Relaxed structures from a DFT study of a free-standing 1.7 nm thick (001) film of TiSi2 (Fddd); with a the shortest axis and c the longest, 8 atomic layers

They can include metastable forms, forms that only their symmetry keeps from distorting, and reference structures, such as a clean host or a free molecule. Many lattices were held, and may come from another functional.

A film (16 Si and 8 Ti atoms), relaxed in PBEsol:
24
Lattice="4.7607 0 0 -2.3597 4.1347 0 0 0 29.9" pbc="T T F"
Si 3.662 0.714 7.52
Ti 1.2 2.067 7.506
Si -1.261 3.421 7.52
Ti 2.38 0 9.61
Si -0.01 1.396 9.645
Si 2.411 2.738 9.645
Ti 0 0 11.768
Si 2.359 1.38 11.771
Si 0.042 2.755 11.771
Si 1.214 0.678 13.889
Ti -1.18 2.067 13.887
Si 1.187 3.457 13.889
Si 3.594 0.678 16.011
Ti 1.2 2.067 16.013
Si -1.193 3.457 16.011
Ti 2.38 0 18.132
Si -0.021 1.38 18.129
Si 2.422 2.755 18.129
Ti 0 0 20.29
Si 2.37 1.396 20.255
Si 0.031 2.738 20.255
Si 1.282 0.714 22.38
Ti -1.18 2.067 22.394
Si 1.119 3.421 22.38

A film (16 Si and 8 Ti atoms), relaxed in r2SCAN:
24
Lattice="4.7607 0 0 -2.3597 4.1347 0 0 0 29.9" pbc="T T F"
Si 3.681 0.721 7.506
Ti 1.2 2.067 7.49
Si -1.28 3.413 7.506
Ti 2.38 0 9.592
Si -0.021 1.402 9.637
Si 2.422 2.733 9.637
Ti 0 0 11.763
Si 2.348 1.382 11.766
Si 0.053 2.752 11.766
Si 1.223 0.673 13.887
Ti -1.18 2.067 13.884
Si 1.178 3.462 13.887
Si 3.603 0.673 16.013
Ti 1.2 2.067 16.016
Si -1.202 3.462 16.013
Ti 2.38 0 18.137
Si -0.033 1.382 18.134
Si 2.434 2.752 18.134
Ti 0 0 20.308
Si 2.36 1.402 20.263
Si 0.041 2.733 20.263
Si 1.301 0.721 22.394
Ti -1.18 2.067 22.41
Si 1.1 3.413 22.394
